Relaxed structures from a DFT study of interstitial H near the interface of amorphous SiO2 on amorphous InGaZnO4 (model 2)

They can include metastable forms and reference structures, such as a clean host or a free molecule. Learned potentials proposed many of the starting structures, and made any amorphous part.

A periodic cell (Ga40HIn40O300Si70Zn40, net moment 1 μB), relaxed in HSE06:
491
Lattice="11 11 0 -11 11 0 0 0 26.7144" pbc="T T T"
In -2.656 5.676 0.047
O 1.322 17.952 0.032
In 0.01 9.024 0.07
O -7.479 9.109 0.111
O 3.558 9.067 0.121
O -4.072 12.358 0.143
O 6.955 12.377 0.11
In -0.02 20.149 0.087
Zn -2.033 12.087 0.211
Zn 8.997 12.179 0.194
O -3.79 3.88 0.515
O -3.787 14.856 0.523
Zn -0.294 3.52 0.634
Zn -0.352 14.416 0.558
O 6.703 6.849 0.691
O -4.283 6.853 0.726
O -4.178 9.418 0.917
O 6.844 9.422 0.887
Zn 5.877 11.066 0.909
O -1.239 10.534 0.992
O 9.725 10.593 0.981
Zn -5.124 11.072 1.018
Ga 2.554 10.545 1.1
Ga -8.47 10.565 1.131
Zn 2.692 7.583 1.228
Zn 2.752 18.653 1.24
O -1.207 7.842 1.337
O -1.116 18.89 1.356
Zn 0.013 17.321 1.627
O -1.52 2.404 1.735
O 3.984 6.265 1.7
O -1.54 13.365 1.731
Zn 2.305 13.632 1.693
O 3.979 17.311 1.745
Zn 2.319 2.585 1.76
O 1.483 9.192 1.807
O -6.79 11.018 1.834
O 4.246 11.026 1.798
O 1.489 20.159 1.794
O 0.91 15.143 1.905
O 0.969 4.079 2.047
O -1.888 16.364 1.971
O -1.957 5.324 2.052
O 1.644 11.897 2.119
In 8.548 9.238 2.246
O -9.396 11.87 2.168
Zn -0.262 6.526 2.336
In -2.467 9.225 2.273
Zn -0.439 11.749 2.424
Zn -0.488 0.796 2.471
In -3.105 3.437 2.59
In -5.233 6.685 2.603
In 5.75 6.664 2.571
In -3.083 14.447 2.605
O 1.523 6.85 2.93
O -7.478 14.361 2.972
O 3.41 14.393 3.019
O 1.358 17.773 2.999
In 2.881 5.287 3.213
In 2.874 16.356 3.264
O 7.499 7.657 3.373
O -4.388 13.045 3.388
O 6.591 13.052 3.416
O -3.505 7.654 3.456
Ga -6.471 10.249 3.516
Ga 4.573 10.288 3.485
O -2.078 10.824 3.538
O 8.912 10.855 3.509
O -4.237 5.088 3.639
Ga 1.652 8.606 3.634
O -4.184 16.099 3.598
Ga 1.563 19.534 3.632
O -7.522 8.751 3.737
O 3.552 8.781 3.733
O -4.66 10.215 3.75
Ga -2.417 17.046 3.67
Ga -2.49 5.982 3.805
O 6.366 10.205 3.807
In 0.156 14.665 3.786
In 0.115 3.63 3.88
Zn -6.197 13.406 4.019
Zn 4.772 13.442 4.001
O 0.165 12.689 4.182
O 0.135 1.644 4.262
Zn -9.117 11.81 4.292
Zn 1.92 11.855 4.257
O -1.74 15.229 4.346
O -1.846 4.036 4.372
O 4.486 6.285 4.41
O -0.9 6.681 4.393
Ga -3.648 11.687 4.43
Ga 7.356 11.693 4.429
O 4.462 17.299 4.44
O -7.159 11.632 4.52
O 3.872 11.654 4.505
O 0.932 10.041 4.597
O 0.887 20.973 4.613
O -1.162 17.989 4.742
O 1.584 4.676 5.09
Zn -4.101 8.714 5.111
Zn 6.902 8.669 5.1
Zn -0.908 11.139 5.128
O 1.535 15.698 5.124
H -1.58 18.834 5.076
Zn 10.055 10.99 5.161
Ga -5.206 16.16 5.297
Ga 5.755 16.171 5.33
Ga 3.74 7.74 5.454
Ga -7.29 7.751 5.481
O 1.799 7.81 5.527
O -2.353 12.413 5.607
O -6.393 14.684 5.585
O 4.573 14.686 5.589
O 1.779 18.762 5.563
O 8.622 12.265 5.706
O 8.663 9.158 5.824
O -5.957 9.035 5.95
O 5.07 9.028 5.977
Ga 2.812 3.653 6.142
In 0.267 6.372 6.11
O -4.343 6.74 6.134
O 6.644 6.734 6.139
O -2.68 9.605 6.101
Ga 2.777 14.645 6.143
O -4.802 11.976 6.23
In 0.307 17.327 6.237
O 6.179 11.984 6.292
O -8.634 12.849 6.278
O 2.339 12.844 6.254
In -1.976 3.236 6.374
O -3.941 4.238 6.391
Ga 1.103 9.513 6.446
In -1.925 14.295 6.38
O -3.894 15.241 6.37
In -6.667 11.09 6.528
In 4.328 11.075 6.525
Ga 1.119 20.481 6.48
O -10.967 10.975 6.919
O 0.001 11.005 6.897
O 3.946 6.722 7.034
O -1.437 5.316 7.078
O -1.414 16.321 7.149
O 3.962 17.721 7.056
Ga -3.244 5.802 7.316
O -8.267 9.878 7.256
O 2.706 9.905 7.253
Zn -3.1 11.423 7.273
Zn -4.802 13.721 7.254
Zn 6.112 13.753 7.266
Ga -3.234 16.817 7.311
Ga 0.894 1.511 7.394
O -0.135 3.024 7.372
O -0.116 8.353 7.43
Zn 7.837 11.54 7.402
Ga 0.893 12.514 7.406
O -0.105 14.047 7.411
Zn 5.559 7.742 7.505
Zn -5.422 7.764 7.488
O -0.063 19.321 7.502
Ga -1.905 19.817 7.546
Ga -1.939 8.858 7.57
O 2.833 4.147 7.898
O 2.848 15.132 7.897
O -2.921 13.295 8.115
O 8.043 13.378 8.147
O 1.057 6.116 8.172
O -2.768 7.408 8.33
O 1.092 17.081 8.264
Ga 2.963 5.981 8.368
Ga 2.99 16.962 8.389
O -2.775 18.416 8.357
Zn -0.069 4.543 8.587
O 8.399 10.161 8.627
O -6.582 11.634 8.592
O 4.402 11.638 8.599
Zn -0.004 15.495 8.716
O -2.611 10.136 8.779
Zn -7.667 13.527 8.873
Zn 3.329 13.517 8.882
O -5.556 8.768 9.046
O 5.416 8.774 9.047
O -5.574 14.083 8.988
O 5.408 14.087 9.026
O -3.812 16.273 9.046
O -3.815 5.284 9.062
O -9.354 12.482 9.078
O 1.648 12.466 9.084
Ga 0.654 7.835 9.222
In -7.434 9.719 9.177
In 3.529 9.726 9.171
Ga 0.671 18.833 9.276
O 2.563 7.755 9.553
O 2.579 18.778 9.583
Ga -2.391 2.743 9.834
O 4.184 5.79 9.801
Ga -2.3 6.215 9.817
Ga -2.393 13.705 9.806
O 4.17 16.775 9.834
Ga -2.294 17.189 9.813
Ga -5.342 15.666 9.906
Ga 5.66 15.675 9.926
O 0.511 9.592 10.033
Zn -1.163 10.581 10.025
Zn 9.797 10.573 9.964
O -1.503 4.421 10.138
O 0.466 20.582 10.073
O -1.059 1.513 10.165
O -0.691 7.113 10.232
O -1.041 12.515 10.186
O -1.523 15.393 10.161
In -3.952 8.995 10.285
O -0.683 18.078 10.254
In 6.94 8.906 10.381
In -5.695 12.37 10.395
In 5.27 12.365 10.42
Ga 0.674 1.994 10.523
Ga 0.69 12.988 10.536
O -7.272 13.662 10.842
O 1.047 3.787 10.897
O 3.685 13.647 10.86
O 1.031 14.803 10.865
Ga 3.692 7.083 11.133
O -7.528 10.571 11.06
O 3.471 10.571 11.059
O -3.639 13.162 11.095
O 7.362 13.174 11.107
O -3.142 7.161 11.174
O -3.131 18.111 11.193
Ga 3.674 18.094 11.156
O -4.902 10.653 11.289
O 6.077 10.659 11.312
O 8.675 9.731 11.453
O -2.273 9.753 11.525
Ga 2.748 3.896 11.678
In -9.444 10.119 11.747
In 1.56 10.109 11.745
Ga 2.73 14.914 11.676
O -5.068 15.757 11.738
O 5.932 15.76 11.753
Zn -0.411 4.681 11.918
O -5.73 7.873 11.888
O 5.311 7.886 11.856
Zn -0.437 15.679 11.931
O 0.902 1.103 12.103
O 0.919 12.099 12.114
O 3.001 5.674 12.237
In -1.356 7.958 12.245
O 2.978 16.681 12.248
In -1.354 18.961 12.231
O 2.715 8.259 12.288
O 2.681 19.269 12.308
In -3.368 11.412 12.427
In 7.64 11.42 12.403
In -6.624 9.65 12.746
Zn -4.085 14.391 12.669
Zn 6.915 14.399 12.693
O -0.232 6.322 12.83
In -4.33 6.44 12.765
In 4.375 9.657 12.755
In -4.309 17.408 12.787
O -0.248 17.317 12.851
Zn 1.456 7.051 13.172
Zn 1.437 18.051 13.193
O 0.305 9.06 13.294
O 0.277 20.075 13.3
O 2.595 14.428 13.448
O 2.625 3.414 13.45
O -4.797 12.824 13.489
O 6.201 12.819 13.485
O -0.658 3.449 13.612
O -2.921 4.725 13.566
O -0.669 14.445 13.616
O -2.934 15.716 13.578
O -2.848 7.578 13.827
O -8.585 10.503 13.797
O 2.434 10.482 13.799
O -2.848 18.597 13.828
In 0.968 2.109 13.88
O 8.944 11.624 13.87
O -2.045 11.672 13.874
In 0.959 13.111 13.892
O -5.428 10.469 14.175
O 5.562 10.468 14.195
In 3.469 5.089 14.263
In 3.465 16.089 14.267
O -5.721 6.215 14.418
O 5.276 6.23 14.412
Si 1.133 9.85 14.481
Si 1.12 20.857 14.481
Si -1.82 4.074 14.586
Si -1.828 15.066 14.596
Si -5.385 11.976 14.747
Si 5.613 11.98 14.749
O -10.847 11.059 15.017
O 0.161 11.056 15
O 2.173 6.504 15.069
O 2.172 17.502 15.08
Si -1.476 10.946 15.158
Si 9.518 10.934 15.172
O -6.827 12.547 15.225
O 4.168 12.557 15.218
O -2.676 2.989 15.437
Si -2.833 8.081 15.361
O -2 9.447 15.359
O 9.013 9.432 15.406
Si -2.837 19.078 15.371
O -2.683 13.989 15.455
O -6.969 8.229 15.621
O 4.024 8.231 15.63
O 1.649 2.455 15.725
Si -5.698 7.231 15.713
Si 5.299 7.239 15.714
O 1.648 13.452 15.735
O 1.44 19.91 15.742
O -1.13 4.98 15.763
O -4.396 8.141 15.806
O 6.597 8.152 15.806
O 1.435 8.907 15.75
O -1.129 15.97 15.768
Si 2.518 7.76 16.047
O -4.401 12.108 16.04
O 6.591 12.132 16.045
Si 2.524 18.766 16.045
Si -7.827 13.414 16.124
Si 3.174 13.415 16.131
O 3.876 3.99 16.151
O 3.872 14.992 16.158
O -2.154 7.184 16.498
O -1.817 11.739 16.513
O 9.169 11.744 16.514
Si -3.018 12.809 16.497
Si 7.98 12.826 16.494
O -2.192 18.151 16.504
O -5.903 6.218 16.96
O 5.098 6.217 16.954
Si -1.594 5.802 17.081
Si -1.595 16.786 17.088
Si 4.666 4.735 17.415
Si 4.659 15.74 17.423
O 2.535 7.484 17.621
O 2.547 18.498 17.621
O 3.193 12.946 17.663
O -7.818 12.95 17.658
O -5.057 14.884 17.81
O 5.93 14.886 17.833
O -2.739 5.029 17.917
O -2.71 15.994 17.947
O -3.05 13.359 18.012
O 7.96 13.391 18.005
O -0.432 17.169 18.145
O -0.439 6.16 18.155
O 0.763 0.78 18.396
O 0.782 11.769 18.406
Si -3.6 3.807 18.507
Si -3.6 14.78 18.509
O 3.672 4.807 18.657
O 3.661 15.821 18.661
Si -8.964 12.764 18.77
Si 2.052 12.755 18.781
Si 2.581 7.893 19.182
O -1.096 9.763 19.246
Si 2.588 18.904 19.182
O -1.11 20.766 19.24
O 1.416 3.174 19.255
O 1.432 14.164 19.267
O -8 9.442 19.424
O 2.994 9.431 19.424
Si 10.872 11.045 19.546
Si -0.113 11.039 19.556
Si -0.136 6.53 19.708
Si -0.127 17.535 19.699
O 1.144 7.503 19.778
O 1.149 18.512 19.772
O -8.088 12.066 19.943
O 3.662 7.028 19.993
O 2.93 12.054 19.951
O 3.663 18.04 20.001
O -3.65 3.846 20.113
Si 3.807 5.44 20.147
O -3.68 14.798 20.113
Si 3.81 16.451 20.152
O -1.063 1.121 20.336
O -1.05 12.122 20.334
O -1.293 7.419 20.429
O -1.285 18.418 20.423
O 0.128 5.127 20.493
Si -8.424 10.59 20.493
Si 2.588 10.579 20.501
O 0.14 16.131 20.482
Si 1.267 3.98 20.649
Si -1.683 8.982 20.586
O -10.02 10.501 20.605
O 0.992 10.502 20.626
Si -1.68 19.98 20.584
Si 1.277 14.984 20.652
O -5.747 16.23 20.756
O 5.261 16.243 20.75
O -3.274 9.045 20.941
O 2.654 4.737 21.02
O 7.734 9.032 20.953
O 2.662 15.744 21.029
Si -4.508 15.417 21.356
Si 6.5 15.434 21.358
O 1.001 2.857 21.779
O -1.159 9.974 21.816
O 9.85 9.969 21.814
Si -1.589 11.582 21.771
Si 9.416 11.576 21.778
O 1 13.874 21.792
O 3.249 10.431 21.936
O -7.781 10.452 21.936
O -3.207 11.527 21.875
O 7.798 11.511 21.898
O -3.627 5.45 22.221
Si -3.727 10 22.201
Si 7.289 9.98 22.222
O 5.883 14.231 22.235
O -3.6 16.448 22.166
O 5.702 9.824 22.324
O -5.318 9.867 22.285
O -5.119 14.239 22.269
O -0.946 1.51 22.923
O -0.957 12.519 22.918
Si -6.579 10.579 22.979
Si 4.442 10.567 22.988
Si 0.47 2.263 23.173
Si 0.464 13.257 23.173
O 4.914 12.064 23.335
O -2.158 18.37 23.348
O -1.363 4.989 23.397
O -2.186 7.389 23.357
O -6.137 12.078 23.359
O -1.358 15.97 23.383
Si -2.73 5.863 23.495
Si -2.726 16.851 23.455
Si -5.7 13.6 23.611
Si 5.324 13.592 23.584
O -3.136 9.717 23.692
O 7.901 9.698 23.707
O -9.621 12.215 24.03
O 1.375 12.195 24.006
O 0.479 3.481 24.215
O -7.049 14.337 24.178
O 3.956 14.296 24.151
O 0.469 14.461 24.236
O 0.954 6 24.29
O -7.093 9.852 24.313
O 3.914 9.894 24.344
O 0.943 16.983 24.35
Si -2.124 8.644 24.379
Si -2.091 19.615 24.38
Si -0.213 4.894 24.498
Si -0.227 15.874 24.5
O 6.459 13.786 24.732
O 3.243 7.341 24.797
O -4.556 13.753 24.757
O -3.495 16.578 24.816
O -3.461 5.603 24.88
O -0.695 9.144 24.852
O 3.17 18.337 24.888
O -0.654 20.107 24.851
Si 2.079 6.375 25.389
O 5.612 8.322 25.436
Si -6.998 8.65 25.367
Si 4.027 8.652 25.358
O -5.427 8.286 25.476
Si 2.071 17.297 25.464
Si 1.191 12.231 25.631
Si 1.192 1.292 25.653
Si 3.457 3.511 25.705
Si 3.47 14.447 25.679
O -2.842 8.149 25.775
O -2.808 19.106 25.773
O 2.782 4.96 25.901
O 2.816 15.898 25.901
O -0.778 4.904 26.036
O -0.814 15.888 26.034
O -0.228 1.851 26.174
O 2.359 2.378 26.247
O 1.541 10.787 26.249
O -0.241 12.772 26.151
O 2.356 13.335 26.22
O -9.485 10.836 26.28
Si -4.67 13.815 26.374
Si 6.352 13.836 26.351
Si -4.248 8.205 26.548
Si 6.769 8.206 26.523
O 1.336 7.154 26.588
O 4.747 14.085 26.644
O -6.261 14.134 26.662
In -2.731 16.63 26.704

A periodic cell (Ga40HIn40O300Si70Zn40, charge -1), relaxed in HSE06:
491
Lattice="11 11 0 -11 11 0 0 0 26.7144" pbc="T T T"
In -2.688 5.62 0.014
In 0.047 9.017 0.08
O -7.436 9.062 0.138
O 3.521 9.091 0.126
Zn -2.039 12.023 0.144
O 7.002 12.29 0.132
O -4.078 12.354 0.091
In -2.545 16.768 0.081
Zn 9.03 11.982 0.212
O -3.779 3.822 0.499
O -3.777 14.884 0.475
Zn -0.355 3.435 0.591
Zn -0.406 14.376 0.562
O -4.225 6.877 0.72
O 6.774 6.876 0.711
O -4.113 9.448 0.941
O 6.972 9.395 1.042
O 9.845 10.404 0.971
O -1.214 10.507 0.979
O -1.178 18.502 0.984
Ga -8.467 10.539 1.097
Ga 2.574 10.564 1.105
Zn 5.997 11.025 1.12
Zn -5.104 11.102 1.062
Zn 2.736 7.604 1.257
O -1.138 7.82 1.37
Zn 2.794 18.647 1.358
O -1.597 13.274 1.644
O -1.537 2.301 1.704
Zn 2.259 2.634 1.71
O 4.061 6.317 1.736
Zn 2.212 13.679 1.729
Zn 0.122 17.196 1.65
O 4.067 17.262 1.72
O 1.428 20.172 1.716
O 1.496 9.206 1.817
O -6.795 11.002 1.831
O 4.266 11 1.833
O 0.82 15.157 1.946
O 0.879 4.119 1.991
O -1.966 5.282 2.015
O -1.944 16.171 2.037
O -9.397 11.887 2.111
O 1.628 11.907 2.107
Zn -0.179 6.414 2.225
In 8.885 9.003 2.334
In -2.401 9.201 2.284
Zn -0.435 0.738 2.427
Zn -0.444 11.808 2.397
In -3.15 14.357 2.516
In -3.085 3.397 2.568
In -5.185 6.674 2.591
In 5.855 6.671 2.583
O 1.56 6.846 2.932
O 3.462 14.384 2.939
O 1.536 17.789 2.864
O -7.547 14.381 2.954
In 2.96 5.335 3.248
O -4.457 12.953 3.317
O 6.59 12.983 3.319
In 2.952 16.332 3.277
H -0.517 19.482 3.415
O -3.469 7.633 3.466
Ga -6.522 10.224 3.524
Ga 4.542 10.286 3.537
O -2.066 10.826 3.532
O 8.969 10.819 3.476
O -3.341 18.561 3.487
O -4.218 5.071 3.644
Ga 1.618 8.619 3.633
O -4.252 16.06 3.629
Ga 1.227 19.559 3.572
O -7.644 8.779 3.686
Ga -2.399 16.849 3.744
Ga -2.455 5.957 3.764
O 3.507 8.797 3.768
O -4.697 10.176 3.766
O 6.338 10.177 3.829
In 0.123 3.688 3.867
In 0.018 14.908 3.894
Zn -6.231 13.414 3.979
Zn 4.791 13.425 3.958
O 0.181 1.71 4.234
Zn -9.091 11.833 4.207
Zn 1.895 11.915 4.205
O 0.188 12.834 4.168
O -1.852 4.026 4.347
Ga 7.426 11.63 4.298
O -2.009 14.845 4.339
O 4.488 6.338 4.443
O -0.849 6.613 4.351
Ga -3.659 11.64 4.382
O -0.71 17.076 4.433
O 4.488 17.344 4.432
O -7.17 11.663 4.494
O 3.83 11.683 4.503
O 0.912 10.079 4.59
O -10.051 10.125 4.66
O 1.577 4.691 5.108
Zn -4.18 8.681 5.107
Zn 6.902 8.667 5.12
Zn 10.114 11.147 5.127
Zn -0.859 11.287 5.083
O 1.657 15.684 5.115
Ga -5.24 16.17 5.309
Ga 5.759 16.178 5.319
Ga -7.405 7.801 5.379
O 1.753 7.838 5.538
Ga 3.704 7.779 5.476
O -6.453 14.706 5.532
O 4.586 14.699 5.522
O 1.653 18.823 5.515
O 8.575 12.329 5.603
O -2.442 12.306 5.651
O -6.066 9.065 5.914
O 5.014 9.063 5.998
In 0.255 6.381 6.103
O -2.8 9.547 6.141
O 8.323 9.555 6.107
Ga 2.826 14.645 6.148
Ga 2.789 3.658 6.16
O -4.404 6.745 6.177
O 6.631 6.759 6.159
In 0.294 17.325 6.199
O -4.902 11.995 6.287
O 6.109 12.008 6.346
O 2.398 12.842 6.343
In -2.006 3.238 6.36
O -3.954 4.245 6.418
Ga 1.066 9.547 6.441
O -8.6 12.844 6.362
In -2.038 14.232 6.379
O -3.994 15.249 6.443
In 4.25 11.146 6.543
In -6.783 11.15 6.53
Ga 1.066 20.524 6.469
O -0.014 11.051 6.878
O 10.96 11.012 6.955
O 3.821 17.786 7
O -1.466 5.332 7.061
O 3.912 6.75 7.054
Zn 7.802 11.377 7.243
O -1.498 16.314 7.163
O -0.139 3.047 7.331
Ga -3.279 5.813 7.338
O -8.344 9.914 7.298
O 2.661 9.921 7.277
Zn -3.219 11.355 7.262
Zn -4.863 13.7 7.3
Zn 6.166 13.715 7.31
O -0.157 14.057 7.347
Ga 0.874 1.522 7.418
Zn -5.556 7.796 7.437
O -0.154 8.383 7.439
Ga 0.88 12.55 7.409
Ga -3.298 16.811 7.353
Zn 5.532 7.787 7.498
O -0.143 19.347 7.488
Ga -1.985 8.846 7.577
Ga -1.961 19.852 7.602
O 2.82 4.168 7.913
O 2.879 15.15 7.902
O -2.97 13.277 8.135
O 8.072 13.289 8.119
O 1.023 6.13 8.162
O 1.034 17.081 8.226
Ga 2.932 6.002 8.382
O -2.774 7.392 8.366
Ga 2.948 16.981 8.37
O -2.819 18.427 8.384
Zn -0.117 4.56 8.549
O -6.631 11.64 8.627
O 4.35 11.643 8.644
Zn -0.149 15.535 8.618
O -2.655 10.125 8.795
O 8.346 10.146 8.787
Zn -7.703 13.541 8.895
Zn 3.304 13.523 8.896
O -5.601 8.754 9.04
O -5.616 14.091 9.031
O 5.414 14.083 9.045
O -3.819 5.261 9.084
O 5.391 8.746 9.091
O -9.394 12.512 9.109
O 1.594 12.516 9.102
O -3.856 16.287 9.098
Ga 0.621 7.852 9.22
In -7.472 9.719 9.183
In 3.521 9.718 9.178
Ga 0.627 18.836 9.257
O 2.526 7.76 9.557
O 2.532 18.759 9.576
Ga -2.408 2.718 9.803
O 4.127 5.782 9.836
Ga -2.307 6.202 9.833
Ga -2.435 13.708 9.815
O 4.168 16.805 9.805
Ga -2.334 17.206 9.84
Ga -5.388 15.676 9.94
Ga 5.638 15.679 9.931
O 0.469 9.601 10.045
Zn -1.201 10.59 10.022
Zn 9.811 10.6 10.015
O -1.506 4.407 10.121
O 0.464 20.584 10.078
O -1.066 1.528 10.22
O -1.085 12.523 10.219
O -1.551 15.399 10.16
O -0.695 7.103 10.254
In -3.987 8.98 10.275
In 7.031 8.996 10.278
O -0.714 18.087 10.259
In -5.739 12.363 10.417
In 5.268 12.368 10.422
Ga 0.662 2.011 10.57
Ga 0.645 13.006 10.563
O -7.31 13.652 10.877
O 3.685 13.655 10.871
O 1.013 14.794 10.94
O 1.036 3.793 10.956
O -7.546 10.563 11.074
O 3.451 10.556 11.075
O -3.676 13.17 11.109
O 7.353 13.18 11.105
Ga 3.659 18.087 11.146
Ga 3.653 7.086 11.158
O -3.156 7.157 11.183
O -3.164 18.166 11.199
O -4.923 10.648 11.295
O 6.085 10.658 11.298
O -2.305 9.751 11.528
O 8.706 9.756 11.524
Ga 2.737 3.9 11.719
Ga 2.719 14.897 11.704
In -9.458 10.113 11.764
In 1.535 10.108 11.75
O -5.104 15.768 11.77
O 5.908 15.77 11.762
Zn -0.434 4.692 11.922
O -5.742 7.873 11.885
O 5.24 7.865 11.918
Zn -0.454 15.69 11.934
O 0.905 1.1 12.139
O 0.898 12.097 12.13
In -1.376 7.968 12.25
O 2.976 16.674 12.249
O 2.97 5.678 12.274
O 2.648 8.258 12.287
In -1.379 18.969 12.257
O 2.672 19.26 12.302
In -3.383 11.415 12.423
In 7.629 11.425 12.417
Zn -4.103 14.403 12.685
Zn 6.911 14.405 12.679
In -4.343 6.444 12.771
In -6.633 9.645 12.754
In 4.357 9.645 12.758
In -4.349 17.445 12.781
O -0.275 6.322 12.856
O -0.267 17.326 12.858
Zn 1.422 7.038 13.185
Zn 1.424 18.055 13.191
O 0.269 9.071 13.309
O 0.28 20.065 13.321
O 2.631 3.415 13.494
O -4.802 12.825 13.497
O 6.194 12.831 13.486
O 2.606 14.424 13.48
O -0.663 3.449 13.628
O -2.927 4.725 13.568
O -0.679 14.448 13.63
O -2.94 15.723 13.575
O -2.87 7.59 13.839
O -8.58 10.483 13.816
O 2.418 10.476 13.808
O -2.868 18.588 13.85
In 0.965 2.12 13.912
O 8.928 11.647 13.891
O -2.068 11.667 13.881
In 0.948 13.117 13.902
O -5.439 10.472 14.185
O 5.555 10.477 14.183
In 3.469 5.102 14.287
In 3.463 16.102 14.271
O -5.727 6.229 14.428
O 5.278 6.227 14.446
Si 1.112 9.852 14.489
Si 1.118 20.855 14.5
Si -1.828 4.077 14.592
Si -1.84 15.076 14.599
Si 5.607 11.986 14.745
Si -5.389 11.98 14.755
O -10.852 11.062 15.021
O 0.146 11.063 15.01
O 2.156 6.507 15.08
O 2.163 17.51 15.081
Si 9.511 10.94 15.177
Si -1.49 10.95 15.166
O -6.827 12.561 15.231
O 4.164 12.561 15.22
Si -2.848 8.088 15.374
O 9.005 9.437 15.403
O -2.01 9.452 15.382
Si -2.851 19.085 15.386
O -2.685 2.999 15.452
O -2.695 14.005 15.47
O -6.981 8.236 15.632
O 4.01 8.238 15.631
Si -5.708 7.242 15.725
Si 5.29 7.252 15.734
O 1.639 13.45 15.747
O 1.653 2.452 15.76
O -1.135 4.987 15.766
O -4.409 8.155 15.825
O 6.584 8.173 15.825
O 1.417 8.911 15.759
O -1.138 15.989 15.765
O 1.428 19.913 15.769
O 6.588 12.129 16.041
Si 2.504 7.766 16.051
O -4.406 12.115 16.05
Si -7.817 13.426 16.141
Si 3.169 13.42 16.13
Si 2.514 18.767 16.056
O 3.874 4.008 16.176
O 3.865 14.998 16.162
O -2.175 7.181 16.507
O 9.167 11.746 16.523
O -1.825 11.751 16.518
Si -3.026 12.821 16.508
Si 7.974 12.825 16.497
O -2.208 18.163 16.524
O -5.913 6.226 16.968
O 5.087 6.243 16.984
Si -1.594 5.806 17.086
Si -1.587 16.8 17.093
Si 4.679 4.751 17.434
Si 4.66 15.742 17.425
O 2.533 7.481 17.624
O 2.546 18.486 17.629
O 3.197 12.947 17.662
O -7.774 12.96 17.673
O -5.028 14.908 17.79
O 5.942 14.893 17.812
O -2.722 5.022 17.934
O -3.05 13.367 18.026
O 7.951 13.383 18.01
O -2.679 15.999 17.972
O -0.431 6.175 18.147
O -0.408 17.189 18.13
O -10.184 11.786 18.392
O 0.781 11.773 18.399
Si -3.599 3.803 18.508
Si -3.588 14.794 18.522
O 3.72 4.804 18.702
O 3.678 15.808 18.675
Si -8.918 12.767 18.787
Si 2.051 12.759 18.776
Si 2.588 7.902 19.181
O -1.098 9.763 19.241
Si 2.6 18.898 19.189
O -1.067 20.776 19.205
O 1.465 3.179 19.269
O 1.434 14.172 19.251
O -7.984 9.436 19.422
O 2.998 9.443 19.405
Si -0.113 11.04 19.549
Si 10.911 11.052 19.532
Si -0.125 6.538 19.702
Si -0.119 17.54 19.692
O 1.152 7.514 19.781
O 1.165 18.505 19.788
O 2.927 12.061 19.949
O 3.673 7.047 19.996
O -8.047 12.059 19.957
O 3.682 18.034 19.999
O -3.665 3.836 20.11
O -3.69 14.824 20.122
Si 3.838 5.464 20.183
Si 3.814 16.444 20.165
O -1.027 1.141 20.298
O -1.05 12.123 20.326
O -1.285 7.42 20.424
O -1.281 18.433 20.396
O 0.15 5.133 20.478
Si -8.395 10.583 20.501
Si 2.59 10.582 20.492
O 0.131 16.128 20.466
Si -1.667 19.999 20.543
Si -1.677 8.984 20.587
O -9.992 10.51 20.605
O 0.994 10.5 20.612
Si 1.27 14.982 20.642
Si 1.295 3.994 20.655
O 5.28 5.29 20.817
O 5.255 16.23 20.784
O 7.742 9.064 20.885
O 2.673 4.762 21.042
O -3.263 9.042 20.957
O 2.649 15.749 21.027
Si -4.506 15.412 21.392
Si 6.512 15.432 21.37
Si 9.419 11.601 21.731
O 1.012 2.879 21.784
O -1.142 9.978 21.808
O 9.856 9.995 21.767
O 7.798 11.545 21.802
Si -1.58 11.584 21.768
O 1.001 13.858 21.766
O -7.748 10.419 21.938
O 3.248 10.417 21.924
O -3.198 11.525 21.876
O -3.588 5.462 22.187
Si -3.704 9.998 22.226
Si 7.293 10.016 22.153
O -5.17 14.203 22.225
O -5.29 9.846 22.33
O 5.71 9.83 22.267
O 5.924 14.234 22.268
O -3.577 16.358 22.269
O -0.953 1.527 22.887
O -0.944 12.517 22.911
Si -6.566 10.553 23.005
Si 4.453 10.55 22.967
Si 0.466 2.267 23.165
Si 0.484 13.248 23.162
O -2.174 7.406 23.349
O 4.918 12.052 23.301
O -2.24 18.418 23.3
O -1.331 5.018 23.387
O -6.137 12.058 23.375
O -1.258 16.074 23.397
Si -2.709 5.878 23.474
Si -2.675 16.867 23.509
O 7.927 9.78 23.632
Si -5.713 13.588 23.597
Si 5.352 13.563 23.598
O -3.078 9.738 23.707
O -9.619 12.212 23.997
O 1.397 12.183 23.989
O 0.465 3.469 24.224
O -7.064 14.324 24.162
O 3.996 14.275 24.176
O 0.5 14.456 24.209
O 0.985 5.988 24.324
O -7.09 9.83 24.333
O 3.938 9.863 24.318
O 1.079 16.951 24.345
Si -2.11 19.667 24.325
Si -2.073 8.649 24.384
Si -0.199 4.895 24.506
Si -0.134 15.89 24.512
O 6.497 13.7 24.743
O -4.553 13.784 24.715
O -3.464 5.602 24.841
O 3.281 7.333 24.839
O -0.63 9.12 24.844
O -0.636 20.089 24.758
O -3.35 16.615 24.916
O 3.319 18.285 24.877
Si 2.114 6.363 25.423
Si -6.935 8.634 25.395
Si 4.043 8.667 25.388
O -5.344 8.358 25.483
O 5.624 8.394 25.548
Si 2.196 17.28 25.467
Si 1.21 1.253 25.626
Si 1.202 12.226 25.618
Si 3.467 3.494 25.697
O 8.166 8.256 25.726
Si 3.512 14.407 25.71
O -2.776 8.159 25.786
O 2.818 4.95 25.921
O 2.904 15.876 25.95
O -0.791 4.882 26.032
O -0.697 15.879 26.047
O -0.242 12.75 26.108
O -0.229 1.763 26.157
O 2.341 2.384 26.229
O -9.406 10.807 26.211
O 1.559 10.79 26.248
O 2.35 13.335 26.22
Si -4.645 13.835 26.339
Si 6.384 13.733 26.362
O 1.367 7.125 26.631
Si -4.18 8.244 26.564
Si 6.822 8.27 26.597
O -6.25 14.106 26.637
O 4.781 13.979 26.653
O 1.433 17.994 26.699
In 0.06 19.955 26.686
